Relaxed structures from a DFT study of a free-standing (001) film of 6 cation layers cut from tetragonal (P42/nmc) HfO2; indexed on a 3.6 × 3.6 × 5.2 Å cell, at -1.5% biaxial strain, bare

They can include metastable forms, forms that only their symmetry keeps from distorting, and reference structures, such as a clean host or a free molecule. Many lattices were held, and may come from another functional. Learned potentials proposed many of the starting structures, and made any amorphous part.

A bulk crystal (HfO2), relaxed in r2SCAN+rVV10 with the lattice of the film's plane held:
{"group": "P4_2/nmc", "origin": 2, "cell": {"a": 3.512, "c": 5.194}, "sites": [["Hf", "2a", 0.25, 0.75, 0.25], ["O", "4d", 0.25, 0.25, 0.0472]]}

A film (12 Hf and 24 O atoms), relaxed in r2SCAN+rVV10:
36
Lattice="4.9664 0 0 0 4.9664 0 0 0 29.1" pbc="T T F"
O 1.222 1.216 7.009
O 3.705 3.7 7.01
Hf 4.946 2.458 7.974
Hf 2.463 4.941 7.974
O 3.706 1.215 8.934
O 1.223 3.698 8.934
O 1.223 1.215 9.629
O 3.706 3.698 9.629
Hf 2.459 2.462 10.62
Hf 4.942 4.946 10.621
O 3.702 1.222 11.635
O 1.219 3.706 11.635
O 1.219 1.223 12.221
O 3.702 3.706 12.221
Hf 4.941 2.462 13.243
Hf 2.457 4.945 13.243
O 3.698 1.222 14.271
O 1.215 3.705 14.271
O 1.214 1.222 14.829
O 3.697 3.705 14.829
Hf 2.454 2.465 15.857
Hf 4.937 4.948 15.857
O 3.694 1.222 16.879
O 1.211 3.706 16.879
O 1.21 1.223 17.465
O 3.693 3.705 17.465
Hf 4.933 2.461 18.48
Hf 2.449 4.944 18.479
O 3.686 1.224 19.471
O 1.198 3.713 19.471
O 1.201 1.229 20.166
O 3.681 3.709 20.166
Hf 2.443 2.467 21.128
Hf 4.927 4.95 21.124
O 3.685 1.225 22.09
O 1.201 3.709 22.091
